Relaxed point defects in BaMg2As2 (P-3m1)

Each is one defect in a periodic cell, named by the atoms that it adds and removes. Nearby atoms may have rearranged, and its site needn't be the most stable one. Unless it was free, the lattice is the bulk crystal's, which may come from another functional.

One As vacancy (As19Ba10Mg20, charge +3), loosely relaxed in r2SCAN:
49
Lattice="6.7285 3.8847 7.7565 -4.4857 7.7694 7.7565 -4.4857 -7.7694 7.7565" pbc="T T T"
Mg -2.202 -1.366 4.843
Mg 0.007 2.585 5.049
As -2.223 1.306 5.552
As 2.235 1.288 5.555
Ba -2.165 -3.853 7.666
Ba 2.234 3.89 7.745
Ba 0.021 -0.008 7.79
Ba -2.242 3.88 7.789
As -2.214 -1.294 9.868
As 2.24 -1.296 9.893
As -4.495 2.578 9.88
As 0.012 2.596 9.861
As 4.495 2.573 9.873
As -2.263 6.452 9.866
As 2.232 6.52 9.866
Mg 0.031 -2.572 10.697
Mg -2.231 1.315 10.663
Mg 2.227 1.284 10.683
Mg -4.495 5.143 10.685
Mg 0.002 5.167 10.665
Mg -4.486 -2.02 10.798
Mg 4.004 4.912 10.806
Mg -1.757 8.779 10.802
Mg -6.803 -1.292 12.606
Mg -2.153 -1.291 12.59
Mg 2.271 -1.285 12.58
Mg -4.473 2.554 12.562
Mg 0.018 2.598 12.551
Mg -2.266 6.387 12.596
Mg 2.189 6.543 12.599
As -4.48 -2.61 13.302
As 0.007 5.179 13.35
As 0.039 -2.568 13.413
As -6.73 1.283 13.399
As -2.219 1.286 13.358
As 2.263 1.286 13.392
As -4.475 5.14 13.382
As 2.214 9.082 13.392
Ba -4.484 -0.015 15.448
Ba -0.062 0.083 15.417
Ba -2.226 3.89 15.501
Ba 2.256 3.889 15.459
Ba -0.032 7.749 15.524
Ba 2.254 11.577 15.454
As -4.479 2.619 17.63
As -0.031 2.605 17.634
Mg -2.253 1.315 18.445
Mg -0.009 5.199 18.443
Mg -4.464 2.665 20.361

One As vacancy (As19Ba10Mg20, charge +1), relaxed in r2SCAN:
49
Lattice="6.7285 3.8847 7.7565 -4.4857 7.7694 7.7565 -4.4857 -7.7694 7.7565" pbc="T T T"
Mg 2.305 1.257 2.965
Mg -2.228 -1.303 4.83
Mg 0.007 2.588 4.757
As -2.225 1.301 5.608
As 2.235 1.295 5.608
Ba -2.196 -3.862 7.709
Ba 2.238 3.884 7.749
Ba -4.477 0.005 7.753
Ba 0.01 0.008 7.754
Ba -2.232 3.882 7.755
As -2.249 -1.307 9.89
As 2.239 -1.291 9.893
As -4.488 2.592 9.896
As 0.001 2.597 9.896
As 4.5 2.607 9.887
As -2.251 6.486 9.893
As 2.268 6.489 9.891
Mg 0.001 -2.586 10.686
Mg -4.489 -2.51 10.719
Mg -2.245 1.298 10.687
Mg 2.241 1.302 10.689
Mg 4.425 5.148 10.724
Mg -4.484 5.175 10.688
Mg 0.012 5.182 10.693
Mg -6.736 -1.299 12.587
Mg -2.23 -1.299 12.586
Mg 2.254 -1.297 12.577
Mg -4.473 2.581 12.584
Mg 0.008 2.596 12.583
Mg -2.238 6.459 12.591
Mg 2.243 6.483 12.596
As -4.484 -2.609 13.356
As 0.014 -2.588 13.389
As -6.724 1.289 13.39
As -2.23 1.285 13.385
As 2.257 1.287 13.389
As -4.479 5.169 13.387
As 0.009 5.18 13.377
As 2.243 9.068 13.387
Ba -4.484 -0.004 15.505
Ba -0.032 0.021 15.466
Ba -2.238 3.89 15.508
Ba 0 7.765 15.515
Ba 2.236 11.613 15.473
As -4.504 2.593 17.643
As -0.009 2.579 17.638
Mg -2.247 1.295 18.447
Mg 0.002 5.183 18.443
Mg -4.485 2.595 20.343

One As vacancy (As19Ba10Mg20, charge +2, atomic moments summing to 0.2 μB), loosely relaxed in r2SCAN:
49
Lattice="6.7285 3.8847 7.7565 -4.4857 7.7694 7.7565 -4.4857 -7.7694 7.7565" pbc="T T T"
Mg -2.22 -1.339 4.834
Mg 0.006 2.586 4.857
As -2.222 1.303 5.571
As 2.233 1.293 5.578
Ba -2.196 -3.864 7.7
Ba -4.468 0.008 7.742
Ba 0.004 -0.001 7.778
Ba -2.242 3.868 7.777
Ba 2.255 3.898 7.755
As -2.228 -1.299 9.879
As 2.238 -1.292 9.897
As -4.491 2.587 9.885
As 0.007 2.596 9.881
As 4.496 2.585 9.879
As -2.255 6.465 9.876
As 2.248 6.505 9.876
Mg 0.016 -2.578 10.694
Mg -2.241 1.309 10.672
Mg 2.233 1.292 10.689
Mg -4.49 5.158 10.682
Mg 0.009 5.173 10.681
Mg -4.488 -2.262 10.752
Mg 4.217 5.029 10.752
Mg -1.973 8.906 10.753
Mg -6.77 -1.289 12.594
Mg -2.188 -1.292 12.588
Mg 2.261 -1.292 12.585
Mg -4.475 2.571 12.57
Mg 0.013 2.594 12.569
Mg -2.248 6.422 12.588
Mg 2.215 6.511 12.593
As -4.482 -2.61 13.326
As 0.023 -2.582 13.401
As -6.724 1.288 13.396
As -2.226 1.286 13.373
As 2.258 1.287 13.394
As -4.477 5.158 13.383
As 0.009 5.177 13.368
As 2.234 9.074 13.39
Ba -4.486 -0.007 15.49
Ba -0.033 0.028 15.452
Ba -2.233 3.894 15.514
Ba -0.009 7.755 15.532
Ba 2.231 11.615 15.471
As -4.49 2.608 17.637
As -0.023 2.594 17.634
Mg -2.251 1.304 18.444
Mg -0.001 5.194 18.442
Mg -4.468 2.628 20.351

One Ba vacancy (As20Ba9Mg20, charge -2), loosely relaxed in r2SCAN:
49
Lattice="6.7285 3.8847 7.7565 -4.4857 7.7694 7.7565 -4.4857 -7.7694 7.7565" pbc="T T T"
Mg 2.188 1.269 2.899
Mg -2.258 -1.322 4.837
Mg 0.009 2.616 4.833
As -2.229 1.285 5.63
As 2.262 1.296 5.626
Ba 0.007 0.002 7.742
Ba -2.265 3.997 7.744
Ba -2.326 -3.979 7.752
Ba 2.34 3.876 7.751
As -4.489 -5.144 9.944
As -2.267 -1.281 9.859
As 2.239 -1.302 9.872
As -4.472 2.631 9.855
As 0.001 2.589 9.89
As 4.452 2.563 9.944
As 2.252 6.443 9.861
As -2.211 6.473 9.934
Mg 4.558 5.131 10.644
Mg -4.477 5.275 10.648
Mg -4.518 -2.586 10.69
Mg -0.029 -2.588 10.67
Mg -2.246 1.309 10.666
Mg 2.244 1.27 10.698
Mg -0.004 5.178 10.687
Mg 2.237 -1.394 12.615
Mg -6.801 -1.255 12.614
Mg -2.241 -1.301 12.565
Mg -4.486 2.608 12.555
Mg 0.001 2.57 12.594
Mg -2.213 6.466 12.587
Mg 2.275 6.463 12.559
As -0.032 -2.594 13.321
As -6.692 1.312 13.316
As 2.246 9.018 13.319
As -4.495 -2.566 13.388
As -2.246 1.285 13.371
As 2.228 1.25 13.391
As -4.48 5.178 13.39
As 0.028 5.161 13.396
Ba 0.056 -0.105 15.512
Ba -4.596 -0.013 15.506
Ba -2.242 3.884 15.504
Ba 2.247 3.864 15.503
Ba 0.047 7.866 15.496
As -4.502 2.581 17.628
As -0.018 2.597 17.628
Mg -2.25 1.259 18.427
Mg 0.017 5.2 18.425
Mg -4.429 2.608 20.358

One Mg vacancy (As20Ba10Mg19, charge -2), loosely relaxed in r2SCAN:
49
Lattice="6.7285 3.8847 7.7565 -4.4857 7.7694 7.7565 -4.4857 -7.7694 7.7565" pbc="T T T"
Ba -0.002 -0.004 0.004
Mg 2.074 1.386 3.056
Mg -2.293 -1.293 4.829
As -2.362 1.206 5.676
As 2.372 1.216 5.677
Ba -0.011 0.067 7.628
Ba -2.155 3.845 7.623
Ba 2.19 3.857 7.649
Ba -2.257 -3.865 7.763
Ba -4.49 -0.062 7.779
As -4.497 -5.181 9.705
As -2.256 -1.3 9.897
As 2.231 -1.288 9.874
As -4.474 2.587 9.881
As -0.001 2.592 9.883
As 4.482 2.61 9.893
As -2.259 6.489 9.897
As 2.246 6.461 9.898
Mg -0.025 -2.584 10.677
Mg -2.237 1.289 10.662
Mg 2.246 1.297 10.659
Mg -4.483 5.191 10.672
Mg -0.014 5.182 10.668
Mg -4.488 -2.774 10.808
Mg 4.626 5.259 10.8
Mg -6.676 -1.267 12.593
Mg -2.281 -1.262 12.587
Mg 2.227 -1.306 12.579
Mg -4.485 2.594 12.567
Mg 0.004 2.581 12.574
Mg 2.238 6.405 12.589
Mg -2.199 6.483 12.59
As -0.004 -2.606 13.358
As -4.47 -2.445 13.433
As -6.736 1.32 13.36
As -2.237 1.322 13.37
As 2.216 1.255 13.354
As -0.011 5.134 13.381
As -4.485 5.174 13.362
As 2.287 9.043 13.368
Ba -0.009 -0.016 15.523
Ba -2.258 3.888 15.526
Ba 0.028 7.762 15.513
Ba -4.511 0.013 15.555
As -4.513 2.602 17.662
As -0.007 2.573 17.66
Mg -2.244 1.284 18.447
Mg -0.007 5.177 18.43
Mg -4.469 2.532 20.346

One Mg vacancy (As20Ba10Mg19, charge -1, atomic moments summing to 0.5 μB), relaxed in r2SCAN:
49
Lattice="6.7285 3.8847 7.7565 -4.4857 7.7694 7.7565 -4.4857 -7.7694 7.7565" pbc="T T T"
Mg 2.097 1.361 3.02
Mg -2.27 -1.315 4.814
As -2.347 1.198 5.667
As 2.365 1.201 5.658
Ba -2.179 3.858 7.647
Ba -0.005 0.016 7.694
Ba 2.213 3.878 7.675
Ba 6.72 3.882 7.749
Ba -2.257 -3.881 7.759
Ba -4.512 -0.056 7.802
As -4.496 -5.188 9.735
As -2.261 -1.299 9.897
As 2.231 -1.288 9.875
As -4.479 2.586 9.88
As -0.006 2.592 9.876
As 4.481 2.603 9.886
As -2.255 6.48 9.892
As 2.249 6.465 9.895
Mg -0.026 -2.578 10.682
Mg -2.242 1.289 10.672
Mg 2.241 1.297 10.662
Mg -4.483 5.181 10.668
Mg -0.006 5.18 10.667
Mg -4.49 -2.777 10.816
Mg 4.601 5.232 10.769
Mg -6.674 -1.254 12.593
Mg -2.275 -1.256 12.59
Mg 2.23 -1.299 12.579
Mg -4.482 2.591 12.571
Mg 0.004 2.586 12.569
Mg 2.245 6.445 12.573
Mg -2.224 6.453 12.571
As -0.009 -2.594 13.361
As -4.474 -2.455 13.433
As -6.738 1.327 13.361
As -2.232 1.324 13.37
As 2.221 1.273 13.355
As -4.484 5.167 13.364
As 0.011 5.154 13.378
As 2.265 9.052 13.362
Ba -4.507 0.036 15.538
Ba -0.016 -0.018 15.512
Ba -2.262 3.882 15.521
Ba 0.049 7.751 15.545
As -4.508 2.606 17.661
As -0.001 2.571 17.664
Mg -2.25 1.29 18.442
Mg -0.012 5.175 18.438
Mg -4.467 2.581 20.332

One interstitial As atom (As21Ba10Mg20, charge +1), loosely relaxed in r2SCAN:
51
Lattice="6.7285 3.8847 7.7565 -4.4857 7.7694 7.7565 -4.4857 -7.7694 7.7565" pbc="T T T"
As -0.01 0.006 2.781
Mg 2.413 1.397 2.98
Mg -0.006 2.54 4.848
Mg -2.202 -1.278 4.85
As -2.309 1.318 5.642
As 2.295 1.316 5.641
Ba -2.243 -3.896 7.73
Ba -2.225 3.884 7.738
Ba 2.237 3.902 7.726
Ba 0.005 0.006 7.753
As -4.503 -5.163 9.887
As -2.241 -1.299 9.867
As 2.254 -1.279 9.863
As -4.47 2.54 9.868
As 0.013 2.605 9.882
As 4.498 2.602 9.891
As -2.243 6.468 9.894
As 2.18 6.51 9.87
Mg 0.004 -2.56 10.656
Mg -4.478 -2.523 10.717
Mg -2.218 1.278 10.675
Mg 2.188 1.262 10.723
Mg -4.479 4.974 10.75
Mg 0.04 5.14 10.729
Mg 4.301 5.3 10.753
Mg -6.709 -1.313 12.563
Mg -2.231 -1.303 12.566
Mg 2.262 -1.294 12.556
Mg -4.463 2.515 12.596
Mg 0.002 2.579 12.592
Mg -2.28 6.487 12.608
Mg 2.18 6.503 12.614
As 0.007 -2.568 13.334
As -6.706 1.28 13.331
As 2.258 9.056 13.342
As -4.469 -2.607 13.377
As -2.225 1.269 13.367
As 2.257 1.286 13.371
As -4.479 5.109 13.401
As -0.021 5.171 13.38
Ba -4.493 -0.006 15.482
Ba -0.001 0.006 15.483
Ba -2.221 3.875 15.508
Ba 2.236 3.854 15.506
Ba 0.02 7.765 15.495
As -4.446 2.629 17.622
As 0.011 2.575 17.634
Mg -2.23 1.306 18.425
Mg 0.002 5.167 18.419
Mg -4.431 2.628 20.34
Ba -2.225 3.881 23.056

One interstitial As atom (As21Ba10Mg20, charge +3), loosely relaxed in r2SCAN:
51
Lattice="6.7285 3.8847 7.7565 -4.4857 7.7694 7.7565 -4.4857 -7.7694 7.7565" pbc="T T T"
Mg -2.179 -1.404 4.792
Mg 0.093 2.526 4.89
As -2.204 1.243 5.577
As 2.298 1.253 5.607
Ba -2.197 -3.86 7.668
Ba -4.407 -0.054 7.692
Ba 0.073 -0.029 7.728
Ba 2.298 3.837 7.715
Ba -2.178 3.862 7.741
As -2.127 -1.255 9.841
As 4.543 2.5 9.83
As 0.073 2.598 9.838
As -4.603 -5.075 9.933
As 2.304 -1.365 9.864
As -4.444 2.529 9.852
As -2.195 6.473 9.857
As 2.434 6.55 9.909
Mg 2.285 1.246 10.639
Mg -2.18 1.313 10.643
Mg 0.058 -2.596 10.655
Mg -4.207 -2.465 10.686
Mg 4.507 4.917 10.69
Mg -4.427 5.122 10.655
Mg -0.03 5.118 10.711
Mg -2.139 8.981 10.735
Mg 2.286 -1.327 12.55
Mg 0.066 2.558 12.531
Mg -6.702 -1.264 12.642
Mg -2.128 -1.266 12.55
Mg -4.416 2.562 12.551
Mg -2.209 6.427 12.573
Mg 2.235 6.416 12.626
As -4.427 -2.609 13.331
As 0.051 -2.624 13.348
As -2.192 1.287 13.335
As 2.3 1.262 13.321
As -4.428 5.136 13.343
As 2.256 9.034 13.326
As -6.684 1.277 13.381
As 0.038 5.128 13.36
Ba 0.054 -0.016 15.278
Ba -2.23 3.861 15.447
Ba -8.942 -0.041 15.465
Ba -4.461 0.002 15.45
Ba 0.024 7.712 15.496
As -4.549 2.611 17.603
As 0.039 2.366 17.675
Mg -2.438 1.375 18.447
Mg 0.052 5.259 18.491
As 0.089 0 18.846
Mg -4.5 2.605 20.333

One interstitial As atom (As21Ba10Mg20, charge -1), loosely relaxed in r2SCAN:
51
Lattice="6.7285 3.8847 7.7565 -4.4857 7.7694 7.7565 -4.4857 -7.7694 7.7565" pbc="T T T"
Ba 0.021 0.006 0.057
Mg 2.191 1.271 2.852
As -0.383 -0.231 3.284
Mg -0.054 2.581 4.754
Mg -2.189 -1.278 4.891
As 2.22 1.27 5.565
As -2.381 1.383 5.716
Ba 0.013 0 7.696
Ba -2.183 3.9 7.737
Ba 2.211 3.907 7.692
Ba -2.235 -3.894 7.751
As -4.474 -4.936 9.818
As 4.438 2.557 9.768
As -2.054 6.368 9.789
As 2.251 -1.291 9.874
As -2.19 -1.237 9.86
As -4.475 2.556 9.901
As 0.054 2.569 9.865
As 2.276 6.53 9.879
Mg -4.455 -2.461 10.632
Mg 0.099 5.148 10.631
Mg 0.009 -2.581 10.661
Mg -2.2 1.304 10.662
Mg 2.23 1.258 10.71
Mg -4.349 5.042 10.727
Mg 4.467 5.371 10.722
Mg -2.297 6.42 12.508
Mg -6.729 -1.292 12.577
Mg -2.208 -1.286 12.557
Mg 2.256 -1.319 12.584
Mg -4.471 2.501 12.621
Mg 0.022 2.588 12.56
Mg 2.196 6.521 12.612
As -4.461 -2.576 13.323
As -2.197 1.27 13.35
As -0.02 5.166 13.333
As 0.016 -2.594 13.358
As -6.734 1.267 13.373
As 2.27 1.289 13.351
As 2.235 9.096 13.368
As -4.452 4.996 13.477
Ba -4.468 -0.005 15.495
Ba 0.046 0.039 15.5
Ba -2.225 3.865 15.516
Ba 2.242 3.884 15.494
Ba 0.004 7.733 15.464
As -4.498 2.594 17.647
As -0.01 2.635 17.646
Mg -2.238 1.329 18.44
Mg 0.002 5.186 18.443
Mg -4.489 2.593 20.321

One interstitial As atom (As21Ba10Mg20, charge -3), loosely relaxed in r2SCAN:
51
Lattice="6.7285 3.8847 7.7565 -4.4857 7.7694 7.7565 -4.4857 -7.7694 7.7565" pbc="T T T"
Ba -0.011 -0.012 0.187
Mg 2.191 1.264 2.971
As 0.007 -0.001 3.853
Mg -2.182 -1.27 4.729
Mg 0.027 2.537 4.737
As -2.413 1.393 5.721
As 2.478 1.428 5.7
Ba 0.03 0.007 7.515
Ba -2.236 -3.881 7.727
Ba -2.225 3.887 7.734
Ba 2.226 3.879 7.735
As -2.067 6.37 9.737
As -4.489 -4.942 9.752
As -2.199 -1.252 9.836
As -0.038 2.544 9.842
As 4.263 2.457 9.759
As 2.212 -1.338 9.853
As -4.506 2.586 9.919
As 2.299 6.495 9.9
Mg 0.001 -2.588 10.644
Mg -4.473 -2.494 10.602
Mg 2.15 1.224 10.596
Mg -2.251 1.292 10.638
Mg 0.056 5.134 10.605
Mg 4.559 5.143 10.717
Mg -4.505 5.23 10.721
Mg -2.217 -1.306 12.543
Mg -0.006 2.572 12.526
Mg -2.306 6.507 12.5
Mg -6.71 -1.298 12.574
Mg 2.252 -1.301 12.565
Mg -4.488 2.489 12.61
Mg 2.195 6.515 12.601
As -4.455 -2.593 13.294
As -2.215 1.243 13.338
As 2.25 1.298 13.304
As -0.047 5.155 13.309
As 0.039 -2.548 13.359
As -6.763 1.247 13.374
As 2.289 9.104 13.368
As -4.473 4.938 13.46
Ba -4.464 -0.014 15.506
Ba 0.021 0.024 15.486
Ba -2.263 3.867 15.486
Ba 2.235 3.887 15.465
Ba 0.007 7.765 15.487
As -0.016 2.636 17.632
As -4.489 2.581 17.663
Mg -2.229 1.309 18.437
Mg -0.018 5.186 18.422
Mg -4.384 2.658 20.37

One interstitial As atom (As21Ba10Mg20, charge +2, atomic moments summing to 0.5 μB), relaxed in r2SCAN:
51
Lattice="6.7285 3.8847 7.7565 -4.4857 7.7694 7.7565 -4.4857 -7.7694 7.7565" pbc="T T T"
Mg -2.179 -1.396 4.811
Mg 0.043 2.559 4.864
As -2.199 1.22 5.607
As 2.273 1.261 5.61
Ba -2.189 -3.898 7.693
Ba -4.416 -0.039 7.702
Ba 0.069 -0.032 7.732
Ba 2.303 3.839 7.718
Ba -2.19 3.868 7.745
As 4.544 2.509 9.846
As 0.068 2.591 9.85
As -4.488 -5.168 9.893
As 2.3 -1.351 9.869
As -2.148 -1.269 9.851
As -4.444 2.537 9.855
As -2.184 6.466 9.864
As 2.37 6.521 9.89
Mg -2.186 1.304 10.648
Mg 2.289 1.25 10.648
Mg 0.054 -2.596 10.661
Mg -4.229 -2.514 10.716
Mg 4.548 4.934 10.715
Mg -4.422 5.126 10.656
Mg -0.028 5.116 10.719
Mg -2.16 8.998 10.717
Mg 0.067 2.56 12.544
Mg -6.695 -1.33 12.628
Mg -2.141 -1.272 12.569
Mg 2.297 -1.336 12.556
Mg -4.422 2.556 12.556
Mg -2.204 6.439 12.575
Mg 2.284 6.45 12.621
As 0.053 -2.618 13.348
As -2.185 1.289 13.337
As 2.306 1.255 13.326
As -4.425 5.131 13.344
As -4.401 -2.598 13.37
As -6.674 1.259 13.371
As 0.052 5.14 13.362
As 2.224 9.06 13.373
Ba 0.062 -0.022 15.287
Ba -8.925 -0.041 15.473
Ba -4.456 0.009 15.457
Ba -2.227 3.859 15.452
Ba 0.029 7.725 15.498
As 0.026 2.476 17.644
As -4.53 2.613 17.612
As 0.019 0.014 18.528
Mg -2.435 1.402 18.494
Mg 0.05 5.235 18.482
Mg -4.515 2.605 20.358

One interstitial As atom (As21Ba10Mg20, charge -2, atomic moments summing to 0.5 μB), loosely relaxed in r2SCAN:
51
Lattice="6.7285 3.8847 7.7565 -4.4857 7.7694 7.7565 -4.4857 -7.7694 7.7565" pbc="T T T"
Ba 0.023 0.013 0.141
Mg 2.19 1.27 2.885
As 0.005 -0.001 3.855
Mg -0.035 2.587 4.731
Mg -2.182 -1.275 4.817
As 2.339 1.343 5.634
As -2.423 1.402 5.716
Ba -0.008 -0.014 7.562
Ba -2.244 -3.882 7.728
Ba -2.222 3.888 7.729
Ba 2.23 3.889 7.724
As -2.058 6.365 9.741
As -4.494 -4.933 9.755
As -2.203 -1.252 9.841
As 0.006 2.548 9.843
As 4.4 2.54 9.822
As 2.227 -1.309 9.857
As -4.499 2.584 9.907
As 2.294 6.496 9.891
Mg 0.003 -2.58 10.643
Mg -4.475 -2.481 10.606
Mg -2.231 1.294 10.638
Mg 2.209 1.255 10.635
Mg 0.072 5.134 10.606
Mg -4.442 5.18 10.728
Mg 4.542 5.225 10.72
Mg -2.219 -1.304 12.542
Mg 0.006 2.572 12.533
Mg -2.289 6.426 12.494
Mg -6.728 -1.299 12.575
Mg 2.25 -1.308 12.568
Mg -4.487 2.475 12.604
Mg 2.178 6.517 12.601
As -4.462 -2.588 13.302
As -2.21 1.248 13.332
As 2.26 1.294 13.316
As -0.042 5.154 13.318
As 0.025 -2.578 13.356
As -6.761 1.246 13.372
As 2.247 9.102 13.37
As -4.467 4.927 13.46
Ba -4.47 -0.03 15.495
Ba 0.028 0.024 15.481
Ba -2.251 3.867 15.492
Ba 2.23 3.887 15.474
Ba 0.002 7.76 15.489
As -4.494 2.587 17.649
As -0.024 2.632 17.639
Mg -2.239 1.309 18.434
Mg -0.016 5.184 18.426
Mg -4.443 2.626 20.332

One interstitial Ba atom (As20Ba11Mg20, charge +2), loosely relaxed in r2SCAN:
51
Lattice="6.7285 3.8847 7.7565 -4.4857 7.7694 7.7565 -4.4857 -7.7694 7.7565" pbc="T T T"
Ba 0.003 -0.002 3.871
Mg -2.503 -1.461 4.867
Mg 0.023 2.9 4.88
As -2.279 1.332 5.601
As 2.322 1.323 5.596
Ba -2.243 -3.884 7.761
Ba -4.472 -0.048 7.781
Ba -2.229 3.884 7.759
Ba 2.229 3.896 7.756
Ba -0.001 -0.001 7.852
As -4.49 -5.103 9.92
As -2.222 -1.299 9.887
As 2.245 -1.303 9.875
As -4.495 2.459 9.853
As -0.012 2.577 9.868
As 4.415 2.561 9.913
As -2.203 6.435 9.904
As 2.141 6.554 9.872
Mg -4.497 4.866 10.625
Mg 4.229 5.345 10.632
Mg 0.008 -2.556 10.689
Mg -4.481 -2.485 10.672
Mg 2.162 1.238 10.659
Mg -2.232 1.269 10.676
Mg 0.053 5.115 10.653
Mg -6.731 -1.274 12.583
Mg -2.206 -1.275 12.581
Mg 2.242 -1.331 12.572
Mg -4.484 2.481 12.586
Mg -0.021 2.549 12.561
Mg -1.978 6.311 12.627
Mg 2.196 6.537 12.602
As -4.472 5.099 13.345
As 0.005 -2.585 13.388
As -4.468 -2.463 13.408
As 2.148 1.209 13.393
As -6.742 1.294 13.378
As -2.235 1.289 13.368
As 0.109 5.098 13.39
As 2.263 9.074 13.395
Ba -4.484 0.032 15.497
Ba -0.032 0.013 15.514
Ba -2.205 3.866 15.524
Ba 0.014 7.764 15.524
As -4.383 2.673 17.625
As -0.001 2.594 17.651
Mg -6.459 1.454 18.393
Mg -0.03 5.156 18.436
Mg -2.215 1.333 18.453
Mg -4.397 2.644 20.356
Ba -2.239 3.886 23.185

One interstitial Mg atom (As20Ba10Mg21, charge +2), loosely relaxed in r2SCAN:
51
Lattice="6.7285 3.8847 7.7565 -4.4857 7.7694 7.7565 -4.4857 -7.7694 7.7565" pbc="T T T"
Mg 2.396 1.391 2.856
Mg -0.002 0.002 3.848
Mg -2.387 -1.399 4.842
Mg 0.014 2.763 4.849
As -2.139 1.231 5.522
As 2.175 1.241 5.533
Ba -2.248 -3.877 7.73
Ba -2.216 3.882 7.733
Ba 2.22 3.883 7.725
Ba -4.474 -0.047 7.752
Ba 0.001 -0.005 7.808
As -4.48 2.536 9.826
As 2.176 6.504 9.843
As -4.49 -5.273 9.931
As -2.245 -1.313 9.868
As 2.256 -1.278 9.855
As 0.002 2.604 9.861
As 4.562 2.641 9.921
As -2.336 6.534 9.931
Mg -4.487 5.005 10.607
Mg 4.329 5.264 10.607
Mg -4.486 -2.565 10.669
Mg 0.006 -2.566 10.656
Mg -2.229 1.277 10.655
Mg 2.22 1.282 10.663
Mg 0.001 5.164 10.659
Mg -6.73 -1.282 12.548
Mg 2.247 -1.32 12.545
Mg -4.476 2.558 12.533
Mg 2.247 6.484 12.541
Mg -2.227 -1.287 12.557
Mg -0.005 2.57 12.554
Mg -2.08 6.389 12.601
As -6.718 1.308 13.337
As -2.241 1.304 13.348
As -4.473 5.266 13.282
As 2.251 9.045 13.348
As -0.003 -2.61 13.352
As -4.48 -2.538 13.378
As 2.202 1.245 13.366
As 0.076 5.145 13.361
Ba -4.489 0.02 15.459
Ba -0.014 0.013 15.479
Ba -2.2 3.888 15.499
Ba -0.004 7.753 15.492
As -4.437 2.635 17.594
As 0.009 2.576 17.616
Mg -2.227 1.311 18.404
Mg -0.009 5.168 18.4
Mg -4.454 2.599 20.295
Ba -2.226 3.892 23.177

As in place of one Ba atom (As21Ba9Mg20, charge +1), relaxed in r2SCAN:
50
Lattice="6.7285 3.8847 7.7565 -4.4857 7.7694 7.7565 -4.4857 -7.7694 7.7565" pbc="T T T"
Mg 2.135 1.214 2.87
Mg -2.262 -1.306 4.83
Mg 0.013 2.577 4.825
As 2.232 1.267 5.634
As -2.225 1.303 5.653
Ba -2.296 -3.938 7.795
Ba -4.458 -0.02 7.784
Ba -0.003 0.008 7.763
Ba 2.3 3.847 7.827
Ba -2.254 3.94 7.821
As -4.489 -5.179 9.904
As -2.206 -1.317 9.948
As 2.241 -1.287 9.875
As -4.511 2.581 9.949
As -0.012 2.598 9.911
As 4.459 2.588 9.921
As -2.246 6.444 9.923
As 2.257 6.491 9.948
Mg 0.046 -2.637 10.64
Mg 4.57 5.135 10.649
Mg -4.457 -2.648 10.678
Mg -2.225 1.296 10.687
Mg 2.238 1.333 10.687
Mg -0.032 5.181 10.705
Mg -4.507 5.266 10.657
Mg -6.622 -1.352 12.516
Mg 2.243 -1.204 12.511
Mg -2.351 -1.243 12.564
Mg 0.01 2.587 12.602
Mg -4.373 2.665 12.563
Mg 2.271 6.278 12.552
Mg -2.232 6.455 12.59
As 0.178 -2.723 13.373
As -4.45 -2.616 13.406
As -6.906 1.172 13.391
As -2.247 1.261 13.414
As 2.226 1.282 13.404
As -4.506 5.16 13.409
As 0.021 5.182 13.425
As 2.251 9.29 13.387
Ba -2.243 3.876 15.513
Ba -4.559 -0.056 15.589
Ba 0.053 -0.065 15.572
Ba 0.013 7.853 15.564
As -4.516 2.558 17.623
As 0.024 2.573 17.635
Mg -2.241 1.332 18.406
Mg -0.041 5.151 18.407
Mg -4.603 2.502 20.252
As -2.254 3.885 22.153

As in place of one Ba atom (As21Ba9Mg20, charge -1), loosely relaxed in r2SCAN:
50
Lattice="6.7285 3.8847 7.7565 -4.4857 7.7694 7.7565 -4.4857 -7.7694 7.7565" pbc="T T T"
Mg 2.105 1.213 2.846
Mg -0.009 2.616 4.824
Mg -2.226 -1.292 4.88
As 2.168 1.239 5.582
As -2.238 1.327 5.664
As 5.685 3.264 6.991
Ba -2.289 -3.983 7.752
Ba -4.448 -0.005 7.774
Ba 0.01 0.011 7.755
Ba 2.36 3.812 7.75
Ba -2.219 3.988 7.778
As -4.497 -5.133 9.929
As -2.206 -1.303 9.926
As 2.269 -1.292 9.886
As -4.437 2.634 9.858
As 0.035 2.597 9.9
As -2.192 6.443 9.929
As 2.28 6.49 9.916
As 4.48 2.593 9.992
Mg 0.052 -2.627 10.637
Mg -4.483 -2.597 10.699
Mg -2.203 1.311 10.684
Mg 2.259 1.288 10.716
Mg 0.022 5.182 10.693
Mg 4.555 5.168 10.669
Mg -4.459 5.256 10.66
Mg -2.274 -1.304 12.587
Mg 2.365 -1.326 12.603
Mg -6.686 -1.197 12.597
Mg -4.443 2.608 12.559
Mg 0.045 2.579 12.603
Mg -2.216 6.442 12.577
Mg 2.241 6.427 12.581
As 0.127 -2.607 13.331
As -6.629 1.331 13.323
As 2.303 9.148 13.308
As -4.459 -2.578 13.404
As -2.186 1.266 13.388
As 2.266 1.281 13.412
As -4.456 5.173 13.405
As 0.036 5.174 13.413
Ba 0.085 -0.064 15.538
Ba -4.565 -0.014 15.519
Ba -2.216 3.883 15.504
Ba 0.011 7.916 15.505
As -4.514 2.565 17.629
As 0.022 2.608 17.638
Mg -2.234 1.333 18.384
Mg 0.063 5.222 18.419
Mg -4.633 2.477 20.275
